Relaxed structures from a DFT study of interstitial Al at the Lomer edge dislocation in Si (Fd-3m)

They can include metastable forms and reference structures, such as a clean host or a free molecule. Learned potentials proposed many of the starting structures, and made any amorphous part.

The defect in the dipole's cell (AlSi560, charge -1), relaxed in r2SCAN:
561
Lattice="19.118 -19.3038 -1.9265 19.1181 19.3038 1.9234 0 0 15.3992" pbc="T T T"
Si 29.398 -4.622 -0.072
Si 19.211 -17.244 -0.006
Si 21.225 -15.861 -0.006
Si 17.398 -15.84 -0.006
Si 15.89 -11.691 -0.002
Si 19.631 -11.738 -0.004
Si 23.474 -11.724 -0.008
Si 12.124 -11.569 -0.001
Si 25.453 -10.357 -0.01
Si 14.047 -10.303 -0.001
Si 17.779 -10.325 -0.001
Si 21.552 -10.34 -0.004
Si 8.28 -6.477 -0.001
Si 12.116 -6.477 -0.001
Si 15.823 -6.315 -0.001
Si 19.524 -6.194 -0.002
Si 23.395 -6.154 -0.001
Si 31.331 -6.071 -0.047
Si 27.367 -6.006 0
Si 10.198 -5.24 -0.001
Si 6.5 -5.025 -0.002
Si 13.896 -5.026 -0.001
Si 17.569 -4.815 0
Si 21.381 -4.797 0.004
Si 25.282 -4.717 0.011
Si 33.389 -4.75 -0.018
Si 9.006 -1.244 -0.002
Si 11.385 -1.245 -0.001
Si 5.426 -0.761 -0.004
Si 14.963 -0.761 -0.002
Si 1.564 -0.705 -0.006
Si 18.822 -0.701 0
Si 22.682 -0.657 0.002
Si 35.943 -0.664 -0.013
Si 32.017 -0.564 -0.012
Si 26.538 -0.476 0.001
Si 29.902 -3.355 1.85
Si 18.872 -18.587 1.922
Si 17.584 -14.486 1.92
Si 21.402 -14.49 1.92
Si 19.534 -13.105 1.921
Si 23.401 -13.126 1.918
Si 15.819 -13.007 1.922
Si 10.196 -9.019 1.925
Si 14.049 -9.017 1.924
Si 17.781 -8.988 1.923
Si 21.553 -8.949 1.921
Si 25.454 -8.92 1.913
Si 29.325 -8.914 1.912
Si 8.267 -7.752 1.925
Si 12.126 -7.752 1.924
Si 15.891 -7.627 1.924
Si 19.623 -7.561 1.924
Si 23.47 -7.559 1.922
Si 27.384 -7.473 1.907
Si 10.197 -3.996 1.924
Si 6.6 -3.726 1.924
Si 13.794 -3.726 1.925
Si 17.353 -3.46 1.925
Si 21.134 -3.429 1.929
Si 33.694 -3.376 1.91
Si 24.981 -3.343 1.941
Si 8.514 -2.478 1.923
Si 11.879 -2.478 1.925
Si 5.016 -2.095 1.923
Si 15.378 -2.095 1.925
Si 19.143 -2.042 1.929
Si 22.949 -2.014 1.934
Si 31.86 -1.974 1.898
Si 35.707 -2.024 1.915
Si 7.944 1.902 1.921
Si 12.439 1.901 1.922
Si 3.949 2.028 1.922
Si 16.43 2.031 1.925
Si 20.279 2.067 1.927
Si 24.035 2.145 1.934
Si 34.536 2.1 1.916
Si 27.606 2.464 1.923
Si 30.983 2.452 1.916
Si 10.192 3.12 1.92
Si 6.051 3.352 1.92
Si 14.331 3.352 1.922
Si 18.27 3.447 1.925
Si 22.071 3.496 1.93
Si 25.684 3.716 1.931
Si 32.913 3.698 1.921
Si 29.3 3.975 1.927
Si 8.262 7.497 1.918
Si 12.132 7.493 1.917
Si 16.038 7.571 1.919
Si 19.87 7.575 1.925
Si 23.612 7.621 1.927
Si 27.38 7.737 1.926
Si 10.2 8.94 1.915
Si 14.067 8.933 1.912
Si 17.952 8.965 1.921
Si 21.725 8.984 1.924
Si 25.459 9.004 1.925
Si 29.312 9.003 1.924
Si 23.694 12.989 1.922
Si 16.145 13.126 1.909
Si 19.999 13.105 1.918
Si 18.144 14.496 1.917
Si 21.948 14.487 1.921
Si 26.572 -1.672 2.009
Al 28.733 -1.736 3.211
Si 19.211 -17.244 3.847
Si 21.225 -15.86 3.846
Si 17.397 -15.84 3.846
Si 15.89 -11.691 3.847
Si 19.631 -11.738 3.846
Si 23.475 -11.722 3.843
Si 12.124 -11.568 3.848
Si 25.453 -10.354 3.84
Si 14.047 -10.303 3.849
Si 17.779 -10.325 3.848
Si 21.552 -10.34 3.846
Si 27.39 -6.011 3.806
Si 10.198 -5.241 3.85
Si 17.569 -4.815 3.85
Si 25.284 -4.73 3.846
Si 29.45 -4.659 3.813
Si 33.397 -4.745 3.844
Si 9.004 -1.244 3.849
Si 11.383 -1.245 3.85
Si 5.425 -0.761 3.849
Si 1.564 -0.704 3.849
Si 35.941 -0.662 3.843
Si 32.011 -0.568 3.821
Si 7.554 0.551 3.848
Si 12.829 0.552 3.849
Si 3.62 0.675 3.848
Si 34.126 0.769 3.839
Si 28.077 1.189 3.832
Si 30.49 1.184 3.822
Si 10.193 4.582 3.845
Si 14.21 4.748 3.848
Si 6.175 4.75 3.845
Si 33.008 5.004 3.845
Si 29.307 5.225 3.847
Si 8.234 6.049 3.844
Si 12.153 6.047 3.844
Si 16.104 6.173 3.848
Si 31.229 6.459 3.847
Si 21.731 10.319 3.849
Si 25.462 10.288 3.85
Si 14.073 10.365 3.837
Si 17.963 10.351 3.848
Si 16.051 11.737 3.844
Si 19.89 11.742 3.847
Si 23.621 11.678 3.849
Si 12.159 11.817 3.833
Si 22.164 15.841 3.847
Si 18.393 15.857 3.845
Si 20.371 17.253 3.845
Si 8.28 -6.478 3.851
Si 12.116 -6.478 3.85
Si 15.823 -6.315 3.851
Si 19.524 -6.195 3.851
Si 23.395 -6.161 3.85
Si 31.355 -6.095 3.867
Si 6.501 -5.026 3.85
Si 13.896 -5.026 3.85
Si 21.382 -4.799 3.851
Si 14.957 -0.76 3.85
Si 18.808 -0.698 3.857
Si 22.645 -0.648 3.859
Si 26.351 -0.393 3.93
Si 16.756 0.68 3.853
Si 20.609 0.727 3.856
Si 24.333 0.92 3.94
Si 18.099 4.814 3.851
Si 21.897 4.843 3.86
Si 25.599 5.017 3.856
Si 19.955 6.216 3.853
Si 23.673 6.31 3.854
Si 27.387 6.462 3.851
Si 29.306 -2.977 5.597
Si 27.39 -7.451 5.748
Si 18.859 -18.59 5.77
Si 17.585 -14.485 5.771
Si 21.402 -14.488 5.77
Si 19.534 -13.104 5.771
Si 23.401 -13.125 5.769
Si 15.819 -13.007 5.77
Si 10.197 -9.021 5.776
Si 14.048 -9.019 5.775
Si 17.779 -8.99 5.774
Si 21.552 -8.951 5.772
Si 25.461 -8.911 5.76
Si 29.323 -8.911 5.762
Si 8.268 -7.753 5.776
Si 12.126 -7.753 5.775
Si 15.89 -7.629 5.775
Si 19.622 -7.564 5.774
Si 23.467 -7.562 5.772
Si 10.194 -3.994 5.774
Si 6.588 -3.724 5.775
Si 13.8 -3.724 5.775
Si 17.374 -3.458 5.774
Si 21.188 -3.428 5.776
Si 25.112 -3.327 5.768
Si 33.491 -3.336 5.763
Si 8.507 -2.478 5.774
Si 11.881 -2.478 5.775
Si 4.997 -2.096 5.773
Si 15.39 -2.095 5.773
Si 19.175 -2.044 5.779
Si 23.02 -2.008 5.768
Si 35.592 -2.017 5.763
Si 31.599 -1.884 5.753
Si 26.957 -1.843 5.778
Si 7.944 1.902 5.772
Si 12.438 1.901 5.774
Si 3.948 2.029 5.773
Si 16.427 2.032 5.779
Si 20.273 2.07 5.784
Si 34.537 2.099 5.766
Si 27.602 2.449 5.768
Si 30.985 2.435 5.757
Si 10.191 3.121 5.772
Si 6.05 3.352 5.771
Si 14.329 3.352 5.775
Si 18.267 3.447 5.78
Si 22.038 3.531 5.816
Si 25.683 3.713 5.78
Si 32.909 3.693 5.765
Si 29.299 3.959 5.758
Si 8.262 7.498 5.768
Si 12.132 7.493 5.769
Si 16.037 7.573 5.773
Si 19.87 7.576 5.781
Si 23.611 7.622 5.778
Si 27.381 7.739 5.775
Si 10.2 8.941 5.766
Si 14.064 8.937 5.769
Si 17.953 8.966 5.775
Si 21.725 8.985 5.776
Si 25.459 9.004 5.776
Si 29.313 9.003 5.773
Si 23.695 12.988 5.775
Si 16.149 13.127 5.778
Si 20.001 13.104 5.776
Si 18.147 14.496 5.772
Si 21.949 14.487 5.773
Si 23.988 2.193 5.858
Si 29.299 -4.516 7.601
Si 19.207 -17.245 7.694
Si 21.223 -15.86 7.694
Si 17.396 -15.839 7.696
Si 15.888 -11.694 7.698
Si 19.631 -11.737 7.697
Si 23.476 -11.719 7.692
Si 12.123 -11.575 7.697
Si 14.045 -10.307 7.698
Si 17.777 -10.328 7.698
Si 21.552 -10.34 7.696
Si 25.455 -10.349 7.688
Si 8.277 -6.476 7.7
Si 12.114 -6.477 7.699
Si 15.822 -6.315 7.7
Si 19.524 -6.194 7.698
Si 23.391 -6.156 7.695
Si 27.354 -6.005 7.672
Si 31.266 -6.013 7.67
Si 10.195 -5.24 7.699
Si 6.495 -5.025 7.7
Si 13.896 -5.026 7.7
Si 17.571 -4.816 7.699
Si 21.384 -4.8 7.699
Si 25.279 -4.726 7.69
Si 33.341 -4.736 7.684
Si 9.004 -1.244 7.699
Si 11.385 -1.245 7.7
Si 5.419 -0.762 7.698
Si 14.968 -0.762 7.699
Si 1.552 -0.705 7.698
Si 18.832 -0.701 7.704
Si 22.699 -0.659 7.7
Si 35.915 -0.664 7.69
Si 26.593 -0.521 7.714
Si 31.981 -0.545 7.682
Si 7.551 0.549 7.697
Si 12.835 0.549 7.698
Si 3.613 0.673 7.697
Si 16.77 0.677 7.702
Si 20.641 0.718 7.702
Si 24.475 0.811 7.732
Si 34.109 0.772 7.693
Si 28.103 1.225 7.697
Si 30.49 1.218 7.693
Si 10.192 4.583 7.696
Si 14.209 4.749 7.7
Si 6.175 4.751 7.696
Si 18.097 4.817 7.704
Si 21.884 4.86 7.736
Si 25.604 5.019 7.702
Si 33.009 5.003 7.689
Si 29.308 5.213 7.687
Si 8.234 6.05 7.694
Si 12.152 6.047 7.696
Si 16.102 6.174 7.701
Si 19.946 6.227 7.718
Si 23.675 6.31 7.704
Si 27.393 6.461 7.699
Si 31.227 6.453 7.692
Si 14.083 10.35 7.709
Si 21.733 10.317 7.703
Si 25.464 10.287 7.702
Si 17.965 10.35 7.703
Si 16.054 11.731 7.702
Si 19.892 11.739 7.701
Si 23.623 11.677 7.701
Si 12.173 11.792 7.711
Si 22.131 15.845 7.697
Si 18.313 15.871 7.695
Si 20.326 17.254 7.696
Si 18.859 -18.59 9.618
Si 17.586 -14.484 9.62
Si 21.403 -14.488 9.618
Si 19.535 -13.104 9.621
Si 23.403 -13.123 9.617
Si 15.819 -13.007 9.624
Si 10.196 -9.02 9.625
Si 14.047 -9.02 9.623
Si 17.78 -8.989 9.623
Si 21.552 -8.948 9.621
Si 25.453 -8.915 9.614
Si 29.313 -8.903 9.61
Si 8.266 -7.752 9.625
Si 12.126 -7.753 9.624
Si 15.889 -7.63 9.624
Si 19.622 -7.563 9.623
Si 23.467 -7.558 9.62
Si 27.375 -7.456 9.601
Si 10.195 -3.993 9.624
Si 6.587 -3.723 9.624
Si 13.804 -3.724 9.624
Si 17.383 -3.459 9.624
Si 21.206 -3.43 9.625
Si 25.153 -3.335 9.619
Si 33.468 -3.34 9.609
Si 29.306 -3.097 9.576
Si 8.507 -2.477 9.623
Si 11.883 -2.479 9.624
Si 4.992 -2.097 9.623
Si 15.397 -2.097 9.623
Si 19.189 -2.048 9.626
Si 23.046 -2.013 9.623
Si 35.576 -2.019 9.613
Si 27.041 -1.882 9.625
Si 31.57 -1.894 9.603
Si 7.943 1.901 9.621
Si 12.443 1.9 9.623
Si 3.946 2.028 9.621
Si 16.437 2.029 9.626
Si 20.293 2.06 9.626
Si 34.531 2.101 9.617
Si 27.613 2.467 9.62
Si 30.993 2.46 9.616
Si 10.192 3.119 9.621
Si 6.049 3.352 9.62
Si 14.335 3.35 9.624
Si 18.282 3.44 9.625
Si 22.088 3.484 9.645
Si 25.692 3.717 9.628
Si 32.916 3.707 9.619
Si 29.306 3.978 9.62
Si 8.26 7.498 9.619
Si 12.129 7.495 9.62
Si 16.04 7.568 9.631
Si 19.863 7.586 9.637
Si 23.616 7.621 9.629
Si 27.386 7.734 9.626
Si 10.195 8.944 9.615
Si 14.069 8.928 9.63
Si 17.948 8.97 9.631
Si 21.727 8.983 9.628
Si 25.464 9.002 9.626
Si 29.315 9.001 9.624
Si 23.687 12.992 9.624
Si 16.116 13.143 9.618
Si 19.983 13.111 9.623
Si 18.121 14.5 9.619
Si 21.936 14.488 9.622
Si 24.065 2.124 9.653
Si 19.213 -17.244 11.541
Si 21.226 -15.859 11.542
Si 17.399 -15.841 11.543
Si 15.89 -11.691 11.548
Si 19.632 -11.737 11.546
Si 23.475 -11.721 11.543
Si 12.124 -11.57 11.549
Si 25.453 -10.351 11.541
Si 14.046 -10.304 11.548
Si 17.779 -10.326 11.548
Si 21.553 -10.339 11.546
Si 8.277 -6.476 11.549
Si 12.115 -6.477 11.549
Si 15.824 -6.315 11.548
Si 19.526 -6.194 11.548
Si 23.394 -6.157 11.547
Si 27.353 -6.016 11.534
Si 31.279 -6.026 11.533
Si 10.196 -5.24 11.549
Si 6.496 -5.025 11.548
Si 13.897 -5.026 11.549
Si 17.573 -4.816 11.548
Si 25.285 -4.728 11.548
Si 33.345 -4.735 11.536
Si 29.315 -4.55 11.514
Si 9.005 -1.243 11.548
Si 11.386 -1.245 11.549
Si 5.418 -0.762 11.547
Si 14.971 -0.762 11.548
Si 1.551 -0.706 11.545
Si 35.915 -0.665 11.538
Si 31.969 -0.55 11.533
Si 7.551 0.549 11.546
Si 12.837 0.549 11.547
Si 3.613 0.673 11.546
Si 34.104 0.765 11.539
Si 28.112 1.236 11.548
Si 30.497 1.229 11.545
Si 10.193 4.582 11.545
Si 14.211 4.748 11.547
Si 6.175 4.751 11.545
Si 18.107 4.807 11.55
Si 33.01 5.003 11.549
Si 8.234 6.049 11.543
Si 12.152 6.047 11.544
Si 16.113 6.161 11.548
Si 31.23 6.457 11.548
Si 21.727 10.321 11.55
Si 25.462 10.288 11.549
Si 14.056 10.381 11.54
Si 16.038 11.744 11.544
Si 19.883 11.744 11.547
Si 23.619 11.678 11.548
Si 12.134 11.845 11.527
Si 22.125 15.845 11.546
Si 18.3 15.871 11.544
Si 20.317 17.253 11.545
Si 21.388 -4.801 11.55
Si 18.837 -0.704 11.551
Si 22.707 -0.663 11.55
Si 26.645 -0.544 11.565
Si 16.774 0.675 11.55
Si 20.646 0.717 11.551
Si 24.506 0.78 11.565
Si 21.9 4.843 11.557
Si 25.607 5.016 11.554
Si 29.313 5.217 11.552
Si 19.958 6.214 11.553
Si 23.679 6.306 11.553
Si 27.394 6.459 11.553
Si 17.952 10.359 11.55
Si 18.874 -18.587 13.465
Si 17.585 -14.485 13.469
Si 21.402 -14.49 13.468
Si 19.535 -13.104 13.47
Si 23.4 -13.126 13.467
Si 15.82 -13.005 13.473
Si 10.196 -9.02 13.475
Si 14.048 -9.018 13.473
Si 17.78 -8.989 13.472
Si 21.553 -8.949 13.471
Si 25.458 -8.914 13.468
Si 29.322 -8.911 13.463
Si 8.267 -7.752 13.474
Si 12.126 -7.753 13.473
Si 15.89 -7.628 13.473
Si 19.622 -7.563 13.473
Si 23.469 -7.557 13.473
Si 27.386 -7.455 13.468
Si 10.196 -3.994 13.473
Si 6.589 -3.723 13.473
Si 13.804 -3.724 13.473
Si 17.381 -3.458 13.473
Si 21.203 -3.43 13.476
Si 25.149 -3.333 13.478
Si 33.486 -3.343 13.462
Si 29.322 -3.101 13.457
Si 8.508 -2.478 13.472
Si 11.884 -2.479 13.473
Si 4.996 -2.096 13.472
Si 15.395 -2.096 13.473
Si 19.186 -2.047 13.477
Si 23.04 -2.011 13.478
Si 35.589 -2.017 13.464
Si 27.033 -1.877 13.511
Si 31.588 -1.898 13.46
Si 7.944 1.902 13.47
Si 12.442 1.9 13.471
Si 3.949 2.028 13.47
Si 16.435 2.029 13.473
Si 20.289 2.06 13.476
Si 24.051 2.132 13.471
Si 34.536 2.097 13.464
Si 30.993 2.441 13.486
Si 27.615 2.463 13.479
Si 10.193 3.119 13.469
Si 6.051 3.352 13.469
Si 14.334 3.35 13.472
Si 18.279 3.44 13.475
Si 22.081 3.49 13.474
Si 25.692 3.713 13.479
Si 32.914 3.698 13.476
Si 29.312 3.969 13.48
Si 8.261 7.5 13.467
Si 12.129 7.496 13.466
Si 16.04 7.567 13.464
Si 19.87 7.576 13.475
Si 23.614 7.62 13.475
Si 27.382 7.737 13.475
Si 10.196 8.947 13.463
Si 14.068 8.929 13.455
Si 17.952 8.963 13.47
Si 21.726 8.983 13.473
Si 25.46 9.004 13.474
Si 29.313 9.003 13.474
Si 23.687 12.991 13.472
Si 16.117 13.142 13.468
Si 19.984 13.11 13.471
Si 18.121 14.5 13.469
Si 21.937 14.488 13.471
Si 7.555 0.55 15.395
Si 12.833 0.55 15.397
Si 3.62 0.674 15.395
Si 16.765 0.678 15.398
Si 20.63 0.72 15.403
Si 24.452 0.822 15.391
Si 34.127 0.765 15.388
Si 28.101 1.223 15.406
Si 30.495 1.188 15.41
Si 10.193 4.583 15.393
Si 14.21 4.749 15.395
Si 6.175 4.751 15.394
Si 18.1 4.813 15.397
Si 21.901 4.839 15.401
Si 25.602 5.017 15.403
Si 33.01 5.006 15.398
Si 29.307 5.222 15.4
Si 8.235 6.049 15.392
Si 12.153 6.048 15.392
Si 16.106 6.172 15.393
Si 19.957 6.213 15.4
Si 23.675 6.308 15.401
Si 27.388 6.462 15.4
Si 31.228 6.458 15.398
Si 17.964 10.349 15.392
Si 21.732 10.317 15.397
Si 25.463 10.288 15.398
Si 14.08 10.352 15.374
Si 16.053 11.73 15.385
Si 19.891 11.739 15.394
Si 23.622 11.677 15.396
Si 12.169 11.799 15.367
Si 22.13 15.845 15.395
Si 18.309 15.87 15.393
Si 20.324 17.254 15.394
